Relaxed point defects in Hf3Au4Sn4 (I-42m)

Each is one defect in a periodic cell, named by the atoms that it adds and removes. Nearby atoms may have rearranged, and its site needn't be the most stable one. Unless it was free, the lattice is the bulk crystal's, which may come from another functional.

One Sn vacancy (Au24Hf18Sn23), relaxed in r2SCAN:
65
Lattice="-9.634 3.2113 -6.3936 -3.2113 -9.634 6.3936 3.2113 28.902 -6.3936" pbc="T T T"
Sn -3.251 28.92 -9.906
Hf -6.435 22.469 -9.563
Sn -6.425 25.678 -9.385
Au -8.049 14.459 -8.099
Au -1.731 27.405 -8.074
Au -8.123 20.967 -7.971
Au -4.741 24.005 -8.027
Hf -9.589 15.975 -6.467
Sn -9.62 6.406 -6.366
Sn -6.456 9.656 -6.419
Sn -9.621 12.815 -6.413
Sn -6.397 16.026 -6.422
Hf -3.194 16.074 -6.379
Sn -3.186 19.275 -6.376
Sn -6.43 22.501 -6.369
Hf -3.209 22.481 -6.395
Hf -9.637 3.207 -6.213
Au -4.73 8.139 -4.782
Au -8.124 17.535 -4.799
Au 1.701 20.946 -4.769
Au -4.715 20.96 -4.751
Au -1.689 23.993 -4.751
Au -8.122 11.156 -4.741
Au -4.734 14.535 -4.745
Au -1.681 17.587 -4.72
Au -8.118 4.726 -4.638
Sn 0.018 12.806 -3.505
Sn -6.401 6.452 -3.394
Sn -6.429 12.846 -3.408
Sn 0.01 19.271 -3.371
Hf -9.676 -0.047 -3.238
Hf -6.384 3.25 -3.213
Hf -3.219 6.43 -3.213
Hf -9.594 6.457 -3.208
Hf -6.42 9.642 -3.194
Hf -3.216 12.833 -3.201
Hf -6.438 16.049 -3.198
Hf 0.015 16.064 -3.166
Hf -3.204 19.286 -3.171
Hf -0.006 22.452 -3.188
Sn -3.216 9.639 -2.994
Sn -3.213 16.055 -2.967
Sn -9.645 9.646 -2.949
Au -8.023 1.588 -1.714
Au -1.499 14.324 -1.675
Au -11.332 -1.554 -1.632
Au -4.88 4.919 -1.629
Au -1.544 7.939 -1.638
Au -7.927 7.97 -1.624
Au -4.895 11.324 -1.637
Hf -6.497 0.057 -0.086
Sn -6.418 -3.199 -0.006
Sn -3.228 -0.038 0.001
Sn -6.459 3.241 -0.032
Sn -3.213 6.44 0.019
Hf -0.009 6.414 -0.002
Sn -3.198 12.842 0.001
Sn -0.034 16.037 0.003
Au -4.94 1.514 1.589
Au -1.523 4.915 1.648
Au -1.535 -1.537 1.728
Sn -3.232 -3.24 3.014
Hf -3.254 -0.037 3.153
Sn -6.406 -6.429 3.44
Au -4.723 -8.128 4.811
